Relaxed surfaces of Sc5Tl3O12 (Pm)

Miller indices refer to the conventional cell with roughly a = 5.7 Å, b = 7.9 Å, c = 5.4 Å, beta = 90.2°. A slab's termination, or an adsorbate's site, needn't be the most stable one. Unless it was free, the lattice is the bulk crystal's, which may come from another functional.

A (001) slab (24 O, 10 Sc and 6 Tl atoms), relaxed in r2SCAN with the first 16 atoms held:
40
Lattice="5.5893 0 0 0 7.9937 0 0 0 24.8816" pbc="T T F"
O 3.285 3.997 10.474
Sc 0.415 0 10.911
Sc 2.906 1.944 11.086
Tl 5.417 3.997 11.12
Sc 2.906 6.05 11.086
O 2.429 0 11.763
O 1.086 2.462 12.014
O 1.086 5.532 12.014
O 5.309 0 12.936
O 3.86 2.471 12.868
O 3.86 5.523 12.868
Tl 2.588 3.997 13.725
Sc 0.082 1.938 13.757
Sc 0.082 6.055 13.757
Tl 3.181 0 13.861
O 0.492 3.997 14.366
O 3.644 2.192 7.558
O 3.644 5.801 7.558
O 5.304 0 7.757
Tl 2.734 3.997 8.218
Tl 3.074 0 8.323
Sc 5.507 1.904 8.44
Sc 5.507 6.089 8.44
O 0.506 3.997 8.593
O 1.669 1.352 9.465
O 1.669 6.641 9.465
O 4.672 1.435 10.18
O 4.672 6.559 10.18
O 1.731 1.369 14.829
O 1.731 6.625 14.829
O 4.581 1.331 15.435
O 4.581 6.663 15.435
Sc 0.507 0 16.257
O 3.349 3.997 16.264
Sc 2.817 1.885 16.476
Sc 2.817 6.109 16.476
Tl 0.085 3.997 16.678
O 2.477 0 17.091
O 0.905 2.126 17.249
O 0.905 5.868 17.249

A (100) slab (24 O, 10 Sc and 6 Tl atoms), relaxed in r2SCAN with the first 16 atoms held:
40
Lattice="5.4179 0 0 0 7.9937 0 0 0 25.2807" pbc="T T F"
O 3.454 0 10.819
Tl 5.417 3.997 10.963
Sc 2.781 1.944 11.3
Sc 2.781 6.05 11.3
Tl 0.14 0 11.555
O 2.171 3.997 11.684
O 4.57 2.471 12.242
O 4.57 5.523 12.242
O 1.8 1.368 13.039
O 1.8 6.626 13.039
O 4.648 0 13.69
Tl 2.834 3.997 13.811
Sc 0.054 1.938 14.046
Sc 0.054 6.055 14.046
Sc 2.628 0 14.399
O 0.666 3.997 14.451
O 2.002 1.622 7.67
O 2.002 6.372 7.67
O 4.761 0 8.14
Tl 2.7 3.997 8.445
Sc 0.201 1.823 8.486
Sc 0.201 6.17 8.486
Sc 2.814 0 8.62
O 0.569 3.997 8.71
O 3.871 2.512 9.539
O 3.871 5.482 9.539
O 1.119 1.433 10.208
O 1.119 6.561 10.208
O 3.711 2.407 15.023
O 3.711 5.587 15.023
O 1.251 1.366 15.691
O 1.251 6.628 15.691
O 3.288 0 16.612
Sc 2.911 2.096 16.782
Tl 0.131 3.997 16.825
Sc 2.911 5.898 16.782
Tl 0.011 0 16.913
O 2.273 3.997 17.225
O 4.762 2.145 17.685
O 4.762 5.849 17.685
